Relaxed structures from a DFT study of the etch step SF6(g) → 2 F (each on 2 Hf) + SF4 (on 1 O) (SF6 breaking its S-F bond) on bare monoclinic HfO2(001)

They can include metastable forms and reference structures, such as a clean host or a free molecule. Learned potentials proposed many of the starting structures, and made any amorphous part.

A slab (F6Hf32O64S), relaxed in r2SCAN+rVV10 with the first 24 atoms held:
103
Lattice="10.179 0 0 0 10.3684 0 0 0 27.5" pbc="T T F"
O 4.043 3.686 6
O 9.132 3.686 6
O 4.043 8.87 6
O 9.132 8.87 6
O 1.29 1.035 6.263
O 6.38 1.035 6.263
O 1.29 6.219 6.263
O 6.38 6.219 6.263
Hf 2.806 4.949 6.895
Hf 7.896 4.949 6.895
Hf 2.806 10.133 6.895
Hf 7.896 10.133 6.895
Hf 0.106 2.399 7.099
Hf 5.196 2.399 7.099
Hf 0.106 7.583 7.099
Hf 5.196 7.583 7.099
O 1.55 3.67 7.667
O 6.64 3.67 7.667
O 1.55 8.854 7.667
O 6.64 8.854 7.667
O 3.633 1.3 7.998
O 8.723 1.3 7.998
O 3.633 6.484 7.998
O 8.723 6.484 7.998
O 3.923 3.967 8.598
O 9.015 3.966 8.593
O 3.924 9.15 8.594
O 9.014 9.151 8.595
O 0.875 1.599 8.983
O 5.964 1.6 8.985
O 0.875 6.783 8.985
O 5.963 6.784 8.985
Hf 2.459 2.817 9.474
Hf 7.551 2.818 9.471
Hf 2.46 8.002 9.474
Hf 7.55 8.001 9.472
Hf 4.744 0.239 9.816
Hf 9.832 0.241 9.816
Hf 4.743 5.426 9.818
Hf 9.834 5.423 9.817
O 1.225 4.175 10.298
O 6.319 4.181 10.289
O 1.225 9.361 10.293
O 6.317 9.361 10.293
O 3.199 1.324 10.722
O 8.287 1.325 10.723
O 3.196 6.508 10.728
O 8.289 6.509 10.724
O 3.583 3.867 11.218
O 8.679 3.868 11.207
O 3.583 9.047 11.21
O 8.673 9.05 11.211
O 0.469 1.019 11.641
O 5.553 1.009 11.647
O 0.466 6.197 11.648
O 5.555 6.198 11.646
Hf 2.04 4.951 12.125
Hf 7.132 4.952 12.116
Hf 2.042 10.139 12.117
Hf 7.129 10.134 12.12
Hf 4.324 2.374 12.466
Hf 9.416 2.379 12.465
Hf 4.318 7.555 12.47
Hf 9.409 7.56 12.465
O 5.917 3.583 12.936
O 0.828 3.59 12.964
O 0.808 8.788 12.951
O 5.902 8.779 12.953
O 2.856 1.231 13.339
O 7.949 1.229 13.339
O 7.94 6.416 13.343
O 2.859 6.399 13.352
O 8.249 3.896 13.915
O 3.144 9.078 13.921
O 8.235 9.079 13.933
O 3.155 3.892 13.962
O 0.143 1.528 14.273
O 5.223 1.537 14.28
O 0.138 6.712 14.276
O 5.222 6.712 14.28
Hf 6.687 2.8 14.822
Hf 1.571 8.001 14.836
Hf 6.674 7.977 14.835
Hf 1.586 2.795 14.852
Hf 3.976 0.233 15.03
Hf 9.058 0.25 15.037
Hf 9.053 5.432 15.037
Hf 3.961 5.437 15.066
O 5.552 4.192 15.648
O 0.366 4.147 15.677
O 5.493 9.341 15.677
O 0.383 9.351 15.685
O 2.711 1.447 15.937
O 7.831 1.513 15.94
O 7.827 6.699 15.944
O 2.75 6.765 15.934
F 2.991 4.11 16.901
F 4.194 3.02 18.443
F 4.2 5.23 18.417
S 3.094 4.124 18.542
F 1.989 3.023 18.579
F 1.995 5.23 18.568
F 3.2 4.14 20.098

A slab (F6Hf32O64S), relaxed in r2SCAN+rVV10 with the first 24 atoms held:
103
Lattice="10.179 0 0 0 10.3684 0 0 0 27.5" pbc="T T F"
O 4.043 3.686 6
O 9.132 3.686 6
O 4.043 8.87 6
O 9.132 8.87 6
O 1.29 1.035 6.263
O 6.38 1.035 6.263
O 1.29 6.219 6.263
O 6.38 6.219 6.263
Hf 2.806 4.949 6.895
Hf 7.896 4.949 6.895
Hf 2.806 10.133 6.895
Hf 7.896 10.133 6.895
Hf 0.106 2.399 7.099
Hf 5.196 2.399 7.099
Hf 0.106 7.583 7.099
Hf 5.196 7.583 7.099
O 1.55 3.67 7.667
O 6.64 3.67 7.667
O 1.55 8.854 7.667
O 6.64 8.854 7.667
O 3.633 1.3 7.998
O 8.723 1.3 7.998
O 3.633 6.484 7.998
O 8.723 6.484 7.998
O 3.923 3.967 8.598
O 9.015 3.966 8.593
O 3.925 9.15 8.594
O 9.014 9.15 8.595
O 0.875 1.599 8.983
O 5.964 1.599 8.985
O 0.876 6.782 8.985
O 5.964 6.784 8.985
Hf 2.46 2.816 9.473
Hf 7.551 2.816 9.471
Hf 2.461 8.001 9.473
Hf 7.551 8.001 9.472
Hf 4.745 0.238 9.816
Hf 9.833 0.24 9.816
Hf 4.744 5.425 9.818
Hf 9.835 5.422 9.817
O 1.226 4.174 10.298
O 6.319 4.18 10.29
O 1.226 9.361 10.293
O 6.317 9.361 10.294
O 3.199 1.322 10.722
O 8.287 1.323 10.723
O 3.197 6.507 10.728
O 8.29 6.508 10.724
O 3.584 3.865 11.219
O 8.679 3.866 11.207
O 3.584 9.046 11.21
O 8.673 9.049 11.211
O 0.469 1.018 11.641
O 5.554 1.009 11.647
O 0.467 6.197 11.648
O 5.556 6.197 11.646
Hf 2.041 4.95 12.125
Hf 7.132 4.95 12.116
Hf 2.042 10.138 12.116
Hf 7.129 10.134 12.12
Hf 4.325 2.373 12.466
Hf 9.417 2.378 12.465
Hf 4.319 7.554 12.471
Hf 9.411 7.559 12.465
O 5.917 3.583 12.938
O 0.828 3.59 12.965
O 0.81 8.786 12.951
O 5.903 8.778 12.954
O 2.858 1.227 13.339
O 7.949 1.228 13.34
O 7.942 6.413 13.343
O 2.86 6.398 13.352
O 8.25 3.893 13.916
O 3.147 9.075 13.921
O 8.237 9.077 13.934
O 3.156 3.889 13.962
O 0.145 1.526 14.272
O 5.225 1.535 14.281
O 0.14 6.709 14.276
O 5.225 6.71 14.28
Hf 6.689 2.797 14.823
Hf 1.575 7.996 14.836
Hf 6.674 7.976 14.836
Hf 1.586 2.794 14.853
Hf 3.976 0.231 15.03
Hf 9.062 0.247 15.037
Hf 9.053 5.43 15.037
Hf 3.966 5.433 15.067
O 5.554 4.189 15.65
O 0.365 4.145 15.678
O 0.387 9.348 15.685
O 5.493 9.339 15.678
O 2.711 1.445 15.936
O 7.835 1.51 15.941
O 7.828 6.698 15.944
O 2.754 6.761 15.934
F 2.99 4.102 16.896
F 1.916 3.021 18.535
F 4.125 2.996 18.475
S 3.033 4.111 18.54
F 1.945 5.228 18.531
F 4.154 5.206 18.459
F 3.085 4.119 20.099

A slab (F6Hf32O64S), relaxed in r2SCAN+rVV10 with the first 24 atoms held:
103
Lattice="10.179 0 0 0 10.3684 0 0 0 27.5" pbc="T T F"
O 4.043 3.686 6
O 9.132 3.686 6
O 4.043 8.87 6
O 9.132 8.87 6
O 1.29 1.035 6.263
O 6.38 1.035 6.263
O 1.29 6.219 6.263
O 6.38 6.219 6.263
Hf 2.806 4.949 6.895
Hf 7.896 4.949 6.895
Hf 2.806 10.133 6.895
Hf 7.896 10.133 6.895
Hf 0.106 2.399 7.099
Hf 5.196 2.399 7.099
Hf 0.106 7.583 7.099
Hf 5.196 7.583 7.099
O 1.55 3.67 7.667
O 6.64 3.67 7.667
O 1.55 8.854 7.667
O 6.64 8.854 7.667
O 3.633 1.3 7.998
O 8.723 1.3 7.998
O 3.633 6.484 7.998
O 8.723 6.484 7.998
O 3.923 3.966 8.597
O 9.013 3.967 8.596
O 3.923 9.15 8.597
O 9.014 9.15 8.596
O 0.876 1.599 8.982
O 5.965 1.598 8.982
O 0.875 6.783 8.983
O 5.965 6.782 8.983
Hf 2.459 2.819 9.474
Hf 7.548 2.819 9.473
Hf 2.458 8.003 9.475
Hf 7.549 8.002 9.473
Hf 4.744 0.241 9.816
Hf 9.835 0.241 9.816
Hf 4.743 5.425 9.816
Hf 9.832 5.426 9.817
O 1.225 4.179 10.296
O 6.312 4.174 10.297
O 1.226 9.362 10.297
O 6.315 9.361 10.294
O 3.2 1.326 10.723
O 8.29 1.327 10.723
O 3.2 6.511 10.724
O 8.288 6.511 10.724
O 3.582 3.868 11.217
O 8.671 3.87 11.213
O 3.584 9.054 11.218
O 8.675 9.054 11.214
O 0.47 1.02 11.639
O 5.559 1.017 11.64
O 0.47 6.205 11.641
O 5.557 6.2 11.642
Hf 2.038 4.956 12.122
Hf 7.126 4.95 12.123
Hf 2.041 10.141 12.125
Hf 7.129 10.136 12.12
Hf 4.324 2.374 12.465
Hf 9.409 2.374 12.461
Hf 4.325 7.56 12.465
Hf 9.414 7.562 12.467
O 0.809 3.603 12.952
O 5.906 3.593 12.96
O 0.821 8.781 12.958
O 5.912 8.775 12.951
O 2.864 1.228 13.343
O 7.944 1.226 13.341
O 2.857 6.417 13.344
O 7.951 6.408 13.341
O 3.145 3.896 13.943
O 8.235 3.889 13.941
O 8.244 9.073 13.939
O 3.154 9.086 13.954
O 0.145 1.521 14.256
O 5.231 1.521 14.271
O 0.143 6.709 14.273
O 5.235 6.703 14.265
Hf 1.572 2.804 14.835
Hf 6.679 2.787 14.843
Hf 1.594 7.976 14.84
Hf 6.675 7.978 14.836
Hf 9.078 0.238 15.038
Hf 3.98 5.426 15.042
Hf 9.06 5.43 15.04
Hf 3.97 0.256 15.062
O 0.388 4.16 15.682
O 5.498 4.16 15.677
O 0.409 9.338 15.68
O 5.486 9.326 15.673
O 2.687 1.5 15.931
O 7.861 1.511 15.936
O 2.744 6.684 15.942
O 7.825 6.689 15.941
F 5.265 1.464 17.162
F 4.05 2.889 18.385
F 6.254 2.825 18.622
S 5.096 1.773 18.727
F 3.942 0.709 18.79
F 6.145 0.649 19.038
F 4.935 2.068 20.257
